Relaxed structures from a DFT study of these cases:
- tetrakis(ethylmethylamido)hafnium adsorbed on a full inhibitor layer of 3-hexyne (bound by hexyne → C6H9* + ½ H2; 2.7 per nm²) on bare Cu(111)
- the reaction Hf(NEtMe)4 → C12H31HfN4* + H* (by C-H scission; Hf(NEtMe)4 = tetrakis(ethylmethylamido)hafnium) at a full inhibitor layer of 3-hexyne (bound by hexyne → C6H9* + ½ H2; 2.7 per nm²) on bare Cu(111)
- the reaction Hf(NEtMe)4 → Hf(NEtMe)3* + NEtMe* (Hf(NEtMe)4 = tetrakis(ethylmethylamido)hafnium) at a full inhibitor layer of 3-hexyne (bound by hexyne → C6H9* + ½ H2; 2.7 per nm²) on bare Cu(111)
- tetrakis(ethylmethylamido)hafnium adsorbed on a full inhibitor layer of 3-hexyne (bound by hexyne → C6H9* + ½ H2; 2.7 per nm²), less one molecule per cell, on bare Cu(111)
- the reaction Hf(NEtMe)4 → C12H31HfN4* + H* (by C-H scission; Hf(NEtMe)4 = tetrakis(ethylmethylamido)hafnium) at a full inhibitor layer of 3-hexyne (bound by hexyne → C6H9* + ½ H2; 2.7 per nm²), less one molecule per cell, on bare Cu(111)
- the reaction Hf(NEtMe)4 → Hf(NEtMe)3* + NEtMe* (Hf(NEtMe)4 = tetrakis(ethylmethylamido)hafnium) at a full inhibitor layer of 3-hexyne (bound by hexyne → C6H9* + ½ H2; 2.7 per nm²), less one molecule per cell, on bare Cu(111)

They can include metastable forms and reference structures, such as a clean host or a free molecule. Learned potentials proposed many of the starting structures, and made any amorphous part.

A slab (C24Cu108H36), relaxed in r2SCAN+rVV10 with the first 54 atoms held:
168
Lattice="13.0813 0 0 -6.5407 11.3288 0 0 0 25" pbc="T T F"
Cu 2.907 0 6
Cu 7.267 0 6
Cu 11.628 0 6
Cu 0.727 1.259 6
Cu 5.087 1.259 6
Cu 9.448 1.259 6
Cu -1.454 2.518 6
Cu 2.907 2.518 6
Cu 7.267 2.518 6
Cu 0.727 3.776 6
Cu 5.087 3.776 6
Cu 9.448 3.776 6
Cu -1.454 5.035 6
Cu 2.907 5.035 6
Cu 7.267 5.035 6
Cu -3.634 6.294 6
Cu 0.727 6.294 6
Cu 5.087 6.294 6
Cu -1.454 7.553 6
Cu 2.907 7.553 6
Cu 7.267 7.553 6
Cu -3.634 8.811 6
Cu 0.727 8.811 6
Cu 5.087 8.811 6
Cu -5.814 10.07 6
Cu -1.453 10.07 6
Cu 2.907 10.07 6
Cu 1.454 0 8.056
Cu 5.814 0 8.056
Cu 10.174 0 8.056
Cu -0.727 1.259 8.056
Cu 3.634 1.259 8.056
Cu 7.994 1.259 8.056
Cu 1.454 2.518 8.056
Cu 5.814 2.518 8.056
Cu 10.174 2.518 8.056
Cu -0.727 3.776 8.056
Cu 3.634 3.776 8.056
Cu 7.994 3.776 8.056
Cu -2.907 5.035 8.056
Cu 1.454 5.035 8.056
Cu 5.814 5.035 8.056
Cu -0.727 6.294 8.056
Cu 3.634 6.294 8.056
Cu 7.994 6.294 8.056
Cu -2.907 7.553 8.056
Cu 1.454 7.553 8.056
Cu 5.814 7.553 8.056
Cu -5.087 8.811 8.056
Cu -0.727 8.811 8.056
Cu 3.634 8.811 8.056
Cu -2.907 10.07 8.056
Cu 1.454 10.07 8.056
Cu 5.814 10.07 8.056
Cu 8.732 0.003 10.092
Cu 2.139 1.237 10.123
Cu 10.895 1.237 10.122
Cu 6.531 1.264 10.095
Cu -0.002 2.516 10.105
Cu 4.361 2.493 10.081
Cu 8.752 2.494 10.101
Cu 2.178 3.721 10.118
Cu -2.163 3.775 10.118
Cu 6.544 3.789 10.099
Cu -0.005 5.024 10.134
Cu 4.322 5.028 10.125
Cu 8.697 5.037 10.091
Cu -2.175 6.276 10.1
Cu 2.162 6.272 10.071
Cu 6.514 6.29 10.103
Cu -0.001 7.535 10.105
Cu 4.357 7.527 10.119
Cu 8.709 7.542 10.084
Cu -2.175 8.832 10.091
Cu 2.167 8.807 10.063
Cu 6.524 8.764 10.11
Cu -4.354 10.078 10.102
Cu -0.03 10.081 10.101
Cu -2.195 11.325 10.141
Cu 6.516 11.302 10.083
Cu 4.379 10.044 10.153
Cu 7.297 0.019 12.086
Cu -1.477 2.569 12.135
Cu 7.31 2.567 12.086
Cu 5.068 3.756 12.079
Cu 9.424 3.832 12.078
Cu -3.593 6.296 12.113
Cu -1.46 7.603 12.09
Cu 2.867 7.558 12.07
Cu -3.633 8.797 12.09
Cu 0.72 8.852 12.103
Cu 2.872 10.024 12.09
Cu 7.269 10.013 12.066
Cu 0.605 1.2 12.176
Cu 9.432 1.241 12.245
Cu 5.219 1.317 12.189
Cu 2.934 2.421 12.178
Cu 0.752 3.674 12.186
Cu 2.813 5.005 12.172
Cu -1.457 5.07 12.245
Cu 7.234 5.072 12.191
Cu 4.974 6.193 12.221
Cu 0.732 6.409 12.173
Cu 7.371 7.527 12.187
Cu 5.08 8.744 12.24
Cu 5.074 11.202 12.231
Cu -3.772 11.303 12.217
Cu -1.478 10.064 12.256
C 3.692 1.2 13.649
C 4.575 0.147 13.683
C 12.242 1.35 13.711
C 0.045 4.864 13.703
C 1.379 5.11 13.665
C 6.551 6.328 13.69
C 5.672 7.364 13.725
C 10.913 1.163 13.769
C 9.659 1.108 14.358
C -1.171 4.929 14.365
C 5.197 8.488 14.377
C -1.6 10.386 14.447
H -1.689 3.992 14.549
H 9.286 0.113 14.598
H 4.13 8.558 14.569
H -0.546 10.16 14.589
H 9.327 3.214 14.704
H 2.355 7.398 14.695
H 0.612 2.411 14.829
H 2.714 2.722 14.818
H 7.203 4.594 14.778
H 3.212 5 14.795
H -1.115 7.021 14.831
H 7.113 9.355 14.822
H 5.186 3.189 14.862
H 0.737 0.685 14.992
C 0.013 1.506 14.964
C 3.44 1.923 14.965
H 7.932 2.19 15.043
C 2.163 5.262 14.962
C 7.024 5.656 14.973
H -3.609 9.896 15.012
C 9.021 2.246 15.11
C -1.584 6.106 15.203
H 8.011 6.081 15.195
H -2.667 6.246 15.172
C 6.087 9.375 15.197
H 5.73 10.403 15.17
H -2.431 8.644 15.419
C -2.589 9.721 15.36
C 2.078 6.693 15.485
C 4.715 2.498 15.57
H 2.988 1.207 15.664
H 1.766 4.569 15.715
H 5.434 1.706 15.789
H 1.062 6.94 15.796
H 5.09 5.468 15.929
H 9.3 2.211 16.172
C 6.096 5.816 16.171
H 6.097 9.057 16.248
C -0.75 1.599 16.28
H -1.382 2.488 16.301
H -1.288 5.967 16.251
H 2.75 6.837 16.335
H 11.69 0.732 16.446
H -2.499 10.124 16.377
H 4.501 3.04 16.494
H 6.021 6.857 16.484
H 6.463 5.231 17.017
H -0.049 1.666 17.115

A slab (C30Cu108H59HfN4), relaxed in r2SCAN+rVV10 with the first 54 atoms held:
202
Lattice="13.0813 0 0 -6.5407 11.3288 0 0 0 27.5" pbc="T T F"
Cu 2.907 0 6
Cu 7.267 0 6
Cu 11.628 0 6
Cu 0.727 1.259 6
Cu 5.087 1.259 6
Cu 9.448 1.259 6
Cu -1.454 2.518 6
Cu 2.907 2.518 6
Cu 7.267 2.518 6
Cu 0.727 3.776 6
Cu 5.087 3.776 6
Cu 9.448 3.776 6
Cu -1.454 5.035 6
Cu 2.907 5.035 6
Cu 7.267 5.035 6
Cu -3.634 6.294 6
Cu 0.727 6.294 6
Cu 5.087 6.294 6
Cu -1.454 7.553 6
Cu 2.907 7.553 6
Cu 7.267 7.553 6
Cu -3.634 8.811 6
Cu 0.727 8.811 6
Cu 5.087 8.811 6
Cu -5.814 10.07 6
Cu -1.453 10.07 6
Cu 2.907 10.07 6
Cu 1.454 0 8.055
Cu 5.814 0 8.055
Cu 10.174 0 8.055
Cu -0.727 1.259 8.055
Cu 3.634 1.259 8.055
Cu 7.994 1.259 8.055
Cu 1.454 2.518 8.055
Cu 5.814 2.518 8.055
Cu 10.174 2.518 8.055
Cu -0.727 3.776 8.055
Cu 3.634 3.776 8.055
Cu 7.994 3.776 8.055
Cu -2.907 5.035 8.055
Cu 1.454 5.035 8.055
Cu 5.814 5.035 8.055
Cu -0.727 6.294 8.055
Cu 3.634 6.294 8.055
Cu 7.994 6.294 8.055
Cu -2.907 7.553 8.055
Cu 1.454 7.553 8.055
Cu 5.814 7.553 8.055
Cu -5.087 8.811 8.055
Cu -0.727 8.811 8.055
Cu 3.634 8.811 8.055
Cu -2.907 10.07 8.055
Cu 1.454 10.07 8.055
Cu 5.814 10.07 8.055
Cu 2.185 1.225 10.105
Cu 10.886 1.232 10.073
Cu 6.525 1.251 10.128
Cu 0.003 2.507 10.107
Cu 4.361 2.5 10.096
Cu 8.719 2.504 10.084
Cu -2.174 3.775 10.105
Cu 2.157 3.756 10.088
Cu 6.529 3.795 10.096
Cu -0.004 5.02 10.14
Cu 4.314 5.046 10.134
Cu 8.695 5.025 10.107
Cu -2.177 6.263 10.093
Cu 2.169 6.284 10.084
Cu 6.513 6.294 10.103
Cu 0.007 7.525 10.102
Cu 4.37 7.543 10.138
Cu 8.713 7.541 10.084
Cu -2.169 8.814 10.081
Cu 2.178 8.813 10.076
Cu 6.536 8.782 10.126
Cu 4.372 10.032 10.121
Cu -4.345 10.068 10.099
Cu -0.018 10.085 10.12
Cu -2.166 11.325 10.109
Cu 2.144 11.324 10.12
Cu 6.526 11.302 10.075
Cu 0.734 1.174 12.108
Cu 9.445 1.261 12.126
Cu 11.6 2.442 12.082
Cu 2.887 2.493 12.089
Cu 7.272 2.583 12.089
Cu 5.045 3.79 12.099
Cu 9.42 3.766 12.109
Cu -3.601 6.267 12.109
Cu -1.455 7.545 12.079
Cu 2.881 7.582 12.095
Cu -3.616 8.775 12.101
Cu 0.739 8.814 12.083
Cu -5.766 10.074 12.091
Cu 2.904 10.077 12.112
Cu 5.09 11.301 12.12
Cu 7.274 0.018 12.244
Cu 5.076 1.366 12.221
Cu 0.691 3.613 12.22
Cu -1.478 5.014 12.217
Cu 2.784 5.006 12.189
Cu 7.221 5.084 12.194
Cu 4.95 6.228 12.249
Cu 0.743 6.379 12.2
Cu 7.383 7.548 12.174
Cu -1.482 9.978 12.202
Cu -3.567 11.306 12.206
Cu 5.107 8.818 12.266
C -0.022 4.838 13.716
C 1.324 5.003 13.677
C 6.572 6.356 13.67
C 5.689 7.402 13.718
C -2.117 11.308 13.71
C 5.764 0.151 13.754
C 6.994 0.04 14.373
C -1.242 4.972 14.351
C 5.354 8.549 14.416
H 10.194 1.5 14.537
H -1.833 4.074 14.505
H 7.541 0.954 14.6
H 2.496 1.812 14.636
H 4.307 8.746 14.636
H 3.099 4.53 14.804
H 7.929 5.139 14.816
H -1.103 7.072 14.814
H 7.383 9.136 14.799
H 0.337 9.251 14.754
H -0.488 1.39 14.875
H 5.694 4.008 14.89
H 2.78 7.012 14.867
H -3.78 10.684 14.921
C 3.634 0.007 15.015
C 2.109 4.96 14.98
C 7.016 5.717 14.981
H 1.953 9.94 14.951
H -2.695 6.368 15.113
C 0.887 10.129 15.104
H 6.198 10.402 15.138
C -1.621 6.177 15.168
C 6.381 9.327 15.192
H 8.623 2.992 15.317
H 10.505 0.036 15.438
C 3.178 1.412 15.395
C 10.532 1.13 15.525
H 4.03 2.094 15.468
C 5.942 4.819 15.585
C 2.256 6.358 15.571
H 1.59 4.302 15.687
H 7.262 6.524 15.684
C 11.974 1.58 15.76
H 5.031 5.387 15.782
H 1.281 6.806 15.777
H -2.271 10.924 15.81
H -1.058 2.651 15.973
H -1.358 6.021 16.222
H 0.727 10.244 16.183
C 9.133 2.923 16.295
H 9.947 3.665 16.279
H 6.371 9.038 16.251
H 2.651 1.402 16.352
N 9.599 1.573 16.549
H 6.284 4.375 16.523
H 2.826 6.325 16.502
H 12.407 1.052 16.615
H 2.911 8.845 16.68
H 6.872 1.383 16.947
H 8.425 3.244 17.065
H 4.163 10.002 17.114
H 5.202 1.347 17.494
H 4.904 7.694 17.54
C 3.441 9.285 17.54
C 6.229 1.149 17.802
H 6.31 0.078 18.01
H 0.896 8.674 18.119
C 4.226 8.183 18.245
Hf 9.349 0.706 18.401
N 2.508 10.02 18.382
H 6.397 10.509 18.37
H 3.562 7.415 18.644
H -0.479 2.391 18.714
H 6.427 3.043 18.805
H 10.961 3.022 18.785
C 1.444 9.2 18.918
C 6.591 1.973 19.026
H 0.77 0.509 19.089
H 4.816 8.585 19.071
C 11.664 2.345 19.285
C 6.671 10.983 19.316
N 11.109 1.007 19.37
N 7.958 1.761 19.464
H 0.732 9.821 19.465
H 1.809 8.437 19.617
H 5.895 1.73 19.846
H -5.819 10.271 19.896
C 11.96 0.074 20.085
H -1.221 2.76 20.285
H 4.828 10.513 20.321
H 8.098 3.599 20.51
C 8.239 2.519 20.669
H 12.261 0.514 21.05
H 9.267 2.355 20.994
H 7.573 2.225 21.492

A slab (C30Cu108H59HfN4), relaxed in r2SCAN+rVV10 with the first 54 atoms held:
202
Lattice="13.0813 0 0 -6.5407 11.3288 0 0 0 27.5" pbc="T T F"
Cu 2.907 0 6
Cu 7.267 0 6
Cu 11.628 0 6
Cu 0.727 1.259 6
Cu 5.087 1.259 6
Cu 9.448 1.259 6
Cu -1.454 2.518 6
Cu 2.907 2.518 6
Cu 7.267 2.518 6
Cu 0.727 3.776 6
Cu 5.087 3.776 6
Cu 9.448 3.776 6
Cu -1.454 5.035 6
Cu 2.907 5.035 6
Cu 7.267 5.035 6
Cu -3.634 6.294 6
Cu 0.727 6.294 6
Cu 5.087 6.294 6
Cu -1.454 7.553 6
Cu 2.907 7.553 6
Cu 7.267 7.553 6
Cu -3.634 8.811 6
Cu 0.727 8.811 6
Cu 5.087 8.811 6
Cu -5.814 10.07 6
Cu -1.453 10.07 6
Cu 2.907 10.07 6
Cu 1.454 0 8.055
Cu 5.814 0 8.055
Cu 10.174 0 8.055
Cu -0.727 1.259 8.055
Cu 3.634 1.259 8.055
Cu 7.994 1.259 8.055
Cu 1.454 2.518 8.055
Cu 5.814 2.518 8.055
Cu 10.174 2.518 8.055
Cu -0.727 3.776 8.055
Cu 3.634 3.776 8.055
Cu 7.994 3.776 8.055
Cu -2.907 5.035 8.055
Cu 1.454 5.035 8.055
Cu 5.814 5.035 8.055
Cu -0.727 6.294 8.055
Cu 3.634 6.294 8.055
Cu 7.994 6.294 8.055
Cu -2.907 7.553 8.055
Cu 1.454 7.553 8.055
Cu 5.814 7.553 8.055
Cu -5.087 8.811 8.055
Cu -0.727 8.811 8.055
Cu 3.634 8.811 8.055
Cu -2.907 10.07 8.055
Cu 1.454 10.07 8.055
Cu 5.814 10.07 8.055
Cu 2.185 1.225 10.105
Cu 10.885 1.231 10.073
Cu 6.525 1.251 10.128
Cu 0.003 2.506 10.105
Cu 4.361 2.5 10.096
Cu 8.719 2.504 10.084
Cu -2.174 3.774 10.104
Cu 2.158 3.756 10.087
Cu 6.529 3.796 10.096
Cu -0.005 5.019 10.141
Cu 4.314 5.046 10.135
Cu 8.695 5.025 10.108
Cu -2.177 6.262 10.094
Cu 2.168 6.284 10.084
Cu 6.513 6.294 10.104
Cu 0.007 7.523 10.103
Cu 4.369 7.542 10.138
Cu 8.713 7.54 10.084
Cu -2.169 8.814 10.081
Cu 2.178 8.813 10.075
Cu 6.536 8.781 10.126
Cu 4.371 10.031 10.121
Cu -4.345 10.069 10.1
Cu -0.018 10.085 10.121
Cu -2.166 11.325 10.11
Cu 2.143 11.324 10.122
Cu 6.526 11.302 10.075
Cu 0.735 1.174 12.107
Cu 9.443 1.26 12.126
Cu 11.6 2.44 12.079
Cu 2.888 2.492 12.09
Cu 7.271 2.582 12.088
Cu 5.045 3.789 12.099
Cu 9.42 3.765 12.109
Cu -3.601 6.266 12.11
Cu -1.456 7.544 12.08
Cu 2.881 7.58 12.094
Cu -3.617 8.774 12.101
Cu 0.738 8.812 12.083
Cu -5.767 10.073 12.091
Cu 2.902 10.075 12.114
Cu 5.09 11.299 12.121
Cu 7.272 0.016 12.245
Cu 5.076 1.366 12.22
Cu 0.692 3.613 12.215
Cu -1.479 5.013 12.219
Cu 2.784 5.003 12.19
Cu 7.219 5.082 12.197
Cu 0.742 6.376 12.204
Cu 7.383 7.546 12.174
Cu -1.483 9.977 12.204
Cu -3.568 11.305 12.207
Cu 4.948 6.227 12.25
Cu 5.107 8.817 12.267
C -0.021 4.833 13.711
C 1.325 5.002 13.68
C 6.572 6.356 13.67
C 5.685 7.399 13.717
C -2.119 11.31 13.711
C 5.763 0.155 13.752
C -1.243 4.957 14.346
C 6.99 0.036 14.376
C 5.358 8.547 14.419
H 10.179 1.492 14.495
H -1.828 4.054 14.492
H 7.55 0.943 14.596
H 2.484 1.807 14.649
H 4.313 8.755 14.636
H -0.506 1.352 14.829
H 3.083 4.515 14.827
H 7.935 5.149 14.821
H -1.116 7.051 14.84
H 7.391 9.125 14.796
H 0.292 9.255 14.777
H 5.708 4.012 14.921
H 2.792 7.007 14.852
H -3.775 10.685 14.933
C 3.638 0.009 15.02
C 2.099 4.963 14.99
C 7.022 5.728 14.985
H 1.924 9.912 14.954
C 0.864 10.124 15.116
C -1.616 6.145 15.19
H -2.694 6.322 15.161
C 6.392 9.306 15.204
H 6.208 10.381 15.181
H 8.615 2.992 15.271
H 10.47 0.023 15.395
C 3.183 1.416 15.397
H 4.032 2.103 15.449
C 10.513 1.117 15.484
C 5.952 4.835 15.603
C 2.264 6.365 15.566
C 11.961 1.548 15.717
H 1.562 4.321 15.702
H 7.272 6.542 15.679
H 5.037 5.402 15.79
H 1.295 6.826 15.772
H -2.26 10.931 15.812
H -1.057 2.617 15.933
C 9.129 2.926 16.246
H 9.949 3.661 16.222
H -1.33 5.974 16.236
H 0.716 10.254 16.195
H 6.395 8.989 16.255
H 2.674 1.411 16.366
N 9.587 1.574 16.507
H 6.295 4.409 16.548
H 2.838 6.336 16.495
H 12.389 1.012 16.568
H 2.903 8.852 16.686
H 6.873 1.421 16.938
H 8.428 3.257 17.018
H 4.165 10.005 17.099
H 5.208 1.395 17.502
H 4.897 7.7 17.546
C 3.441 9.298 17.537
C 6.238 1.19 17.799
H 6.315 0.119 18.006
H 0.9 8.703 18.142
C 4.224 8.198 18.249
H 6.393 10.496 18.323
Hf 9.366 0.732 18.373
N 2.518 10.047 18.377
H -0.436 2.395 18.604
H 11.014 3.047 18.69
H 3.558 7.436 18.657
H 6.454 3.083 18.803
C 1.454 9.239 18.931
H 0.796 0.495 19.006
C 6.617 2.012 19.02
H 4.819 8.605 19.069
C -1.365 2.37 19.191
N 11.143 1.041 19.309
C 6.686 10.984 19.257
N 7.988 1.796 19.443
H 0.747 9.87 19.472
H 1.82 8.484 19.639
H 5.929 1.771 19.847
H -5.809 10.273 19.844
C 11.99 0.109 20.031
H -1.149 2.799 20.181
H 4.848 10.562 20.292
H 8.144 3.638 20.482
C 8.288 2.558 20.641
H 12.309 0.563 20.983
H 9.321 2.396 20.951
H 7.635 2.266 21.476

A slab (C30Cu108H59HfN4), relaxed in r2SCAN+rVV10 with the first 54 atoms held:
202
Lattice="13.0813 0 0 -6.5407 11.3288 0 0 0 27.5" pbc="T T F"
Cu 2.907 0 6
Cu 7.267 0 6
Cu 11.628 0 6
Cu 0.727 1.259 6
Cu 5.087 1.259 6
Cu 9.448 1.259 6
Cu -1.454 2.518 6
Cu 2.907 2.518 6
Cu 7.267 2.518 6
Cu 0.727 3.776 6
Cu 5.087 3.776 6
Cu 9.448 3.776 6
Cu -1.454 5.035 6
Cu 2.907 5.035 6
Cu 7.267 5.035 6
Cu -3.634 6.294 6
Cu 0.727 6.294 6
Cu 5.087 6.294 6
Cu -1.454 7.553 6
Cu 2.907 7.553 6
Cu 7.267 7.553 6
Cu -3.634 8.811 6
Cu 0.727 8.811 6
Cu 5.087 8.811 6
Cu -5.814 10.07 6
Cu -1.453 10.07 6
Cu 2.907 10.07 6
Cu 1.454 0 8.055
Cu 5.814 0 8.055
Cu 10.174 0 8.055
Cu -0.727 1.259 8.055
Cu 3.634 1.259 8.055
Cu 7.994 1.259 8.055
Cu 1.454 2.518 8.055
Cu 5.814 2.518 8.055
Cu 10.174 2.518 8.055
Cu -0.727 3.776 8.055
Cu 3.634 3.776 8.055
Cu 7.994 3.776 8.055
Cu -2.907 5.035 8.055
Cu 1.454 5.035 8.055
Cu 5.814 5.035 8.055
Cu -0.727 6.294 8.055
Cu 3.634 6.294 8.055
Cu 7.994 6.294 8.055
Cu -2.907 7.553 8.055
Cu 1.454 7.553 8.055
Cu 5.814 7.553 8.055
Cu -5.087 8.811 8.055
Cu -0.727 8.811 8.055
Cu 3.634 8.811 8.055
Cu -2.907 10.07 8.055
Cu 1.454 10.07 8.055
Cu 5.814 10.07 8.055
Cu 2.162 1.239 10.082
Cu 10.894 1.244 10.069
Cu 6.519 1.266 10.112
Cu 0.004 2.523 10.116
Cu 4.362 2.492 10.088
Cu 8.744 2.493 10.096
Cu 2.175 3.724 10.126
Cu -2.168 3.785 10.111
Cu 6.539 3.789 10.098
Cu 4.327 5.032 10.13
Cu 8.701 5.025 10.107
Cu -2.165 6.263 10.111
Cu 2.169 6.283 10.062
Cu 6.519 6.287 10.106
Cu 0.005 7.542 10.1
Cu 4.361 7.528 10.122
Cu 8.71 7.531 10.085
Cu -2.178 8.821 10.084
Cu 2.176 8.833 10.091
Cu 6.525 8.765 10.117
Cu 4.365 10.03 10.13
Cu -4.364 10.068 10.095
Cu -0.037 10.077 10.102
Cu -2.197 11.326 10.141
Cu 2.178 11.325 10.075
Cu 6.499 11.305 10.09
Cu -0.001 5.027 10.152
Cu 7.278 0.015 12.089
Cu 0.65 1.203 12.11
Cu 11.608 2.485 12.097
Cu 7.31 2.566 12.097
Cu 5.081 3.746 12.09
Cu 9.436 3.779 12.118
Cu 2.818 5.007 12.146
Cu -3.582 6.272 12.112
Cu -1.454 7.582 12.084
Cu 2.876 7.588 12.066
Cu -3.643 8.785 12.079
Cu 0.728 8.859 12.113
Cu 7.23 10.048 12.077
Cu 9.451 1.273 12.182
Cu 2.947 2.423 12.172
Cu 7.235 5.072 12.189
Cu 4.991 6.203 12.227
Cu 0.749 6.41 12.158
Cu 7.374 7.532 12.191
Cu 5.079 8.767 12.228
Cu -1.494 10.06 12.233
Cu 2.883 10.089 12.179
Cu -3.78 11.293 12.171
Cu 5.051 11.314 12.184
Cu 5.199 1.298 12.265
Cu 0.745 3.643 12.253
Cu -1.448 5.016 12.274
H 10.149 0.02 13.149
C 4.454 0.088 13.709
C 3.592 1.16 13.66
C 1.374 5.198 13.665
C 6.552 6.358 13.706
C 0.087 4.785 13.795
C 5.684 7.391 13.778
H 1.167 11.273 14.288
C -1.145 4.834 14.417
C 5.176 8.534 14.367
C -1.883 10.241 14.413
H -1.684 3.896 14.519
H 3.34 5.506 14.5
H -0.878 9.847 14.541
H 4.104 8.577 14.551
H 7.024 9.594 14.615
H 7.966 5.11 14.713
H 2.307 2.477 14.775
H 9.461 2.638 14.817
H 7.232 1.545 14.853
H 4.684 3.348 14.887
C 2.304 5.416 14.851
H -1.154 6.918 14.949
H -3.949 9.959 14.913
C 3.164 1.822 14.961
C 7.033 5.631 14.957
H 1.912 7.544 14.962
H 5.595 10.538 15.039
H -2.967 8.504 15.092
C 6.037 9.537 15.084
C 7.439 0.538 15.206
H 6.305 4.846 15.193
H -2.701 6.1 15.183
C -2.969 9.589 15.22
C -1.617 5.981 15.269
H 2.277 4.547 15.511
H 6.524 0.068 15.573
C 4.293 2.62 15.606
C 1.946 6.678 15.633
H 2.824 1.037 15.651
H 0.12 1.749 15.703
H 5.115 1.964 15.899
C 9.23 2.693 15.892
H 7.937 7.346 15.928
H 8.213 3.081 15.995
H 0.968 6.588 16.111
H 6.187 9.266 16.137
C 8.51 0.438 16.18
C 7.242 6.536 16.166
H -1.376 5.824 16.331
H -2.842 9.798 16.293
H 9.912 3.397 16.369
H 2.698 6.862 16.406
N 9.358 1.379 16.519
H -1.217 2.524 16.504
H 3.949 3.16 16.492
H 6.3 6.984 16.488
H 0.64 4.038 16.593
C -0.224 2.074 16.697
H 2.11 10.802 16.666
H -5.385 11.092 16.757
H 7.654 5.968 17.005
H 4.271 9.689 17.072
H 1.713 2.838 17.316
C 0.676 3.169 17.25
N -0.398 0.923 17.582
C 0.778 0.097 17.732
H 2.897 8.868 17.802
C 3.85 9.36 18.032
Hf 10.762 0.921 18.118
H 1.593 0.63 18.239
H 0.345 3.473 18.245
H -6.003 10.541 18.325
H 4.536 8.598 18.43
H 8.523 3.962 18.47
N 3.705 10.486 18.941
H 8.526 1.601 19.333
N 10.481 2.319 19.534
C 8.404 3.735 19.531
H 1.56 8.807 19.625
H 7.337 3.702 19.76
H 1.092 10.5 19.805
C 9.063 2.402 19.871
H -1.896 4.255 20.062
H 8.843 4.552 20.106
H -0.713 2.946 20.162
C 1.713 9.705 20.224
C 3.179 10.13 20.246
C -1.762 3.197 20.319
H 3.787 9.322 20.68
H 8.923 2.181 20.941
H 3.293 10.996 20.905
H 1.361 9.492 21.236
H 11.103 3.088 21.392
